Relaxed structures from a DFT study of gaseous SbH2(OiPr); name: dihydrido(isopropoxo)antimony

They can include metastable forms and fragments. An ion may have rearranged or come apart. Learned potentials proposed many of the starting structures.

The neutral form of SbH2(OiPr) (3 C, 9 H, 1 O and 1 Sb atoms, singlet), relaxed in ωB97X-D3(BJ):
14
pbc="F F F"
Sb 0.032 -1.247 2.488
H 1.433 -0.257 2.536
H -0.945 0.107 2.885
C 1.225 0.336 -0.615
C -0.202 0.087 -0.139
C -1.194 0.023 -1.293
O -0.278 -1.156 0.565
H 1.3 1.298 -1.147
H 1.925 0.361 0.234
H 1.538 -0.468 -1.3
H -0.502 0.91 0.54
H -0.929 -0.803 -1.972
H -1.19 0.963 -1.867
H -2.213 -0.154 -0.916

The cation of SbH2(OiPr) (3 C, 9 H, 1 O and 1 Sb atoms, charge +1, doublet), relaxed in ωB97X-D3(BJ):
14
pbc="F F F"
Sb 0.843 -0.688 2.102
H 2.07 -0.049 3.06
H -0.616 -0.386 2.9
C 0.669 -0.256 -1.619
C 0.048 0.552 -0.492
C -1.343 0.107 -0.095
O 0.96 0.52 0.65
H 0.066 -0.141 -2.532
H 1.69 0.088 -1.832
H 0.696 -1.328 -1.358
H 0.048 1.624 -0.756
H -1.352 -0.965 0.182
H -2.032 0.214 -0.946
H -1.747 0.708 0.735

The anion of SbH2(OiPr) (3 C, 9 H, 1 O and 1 Sb atoms, charge -1, doublet), relaxed in ωB97X-D3(BJ):
14
pbc="F F F"
Sb -0.527 -2.534 1.377
H -0.501 -2.554 3.184
H -1.677 -1.266 1.553
C 0.988 0.886 0.454
C -0.107 0.126 -0.313
C -0.239 0.666 -1.745
O 0.135 -1.235 -0.339
H 0.795 1.975 0.491
H 1.046 0.503 1.486
H 1.967 0.713 -0.026
H -1.074 0.347 0.208
H 0.703 0.498 -2.297
H -0.468 1.749 -1.762
H -1.041 0.127 -2.275
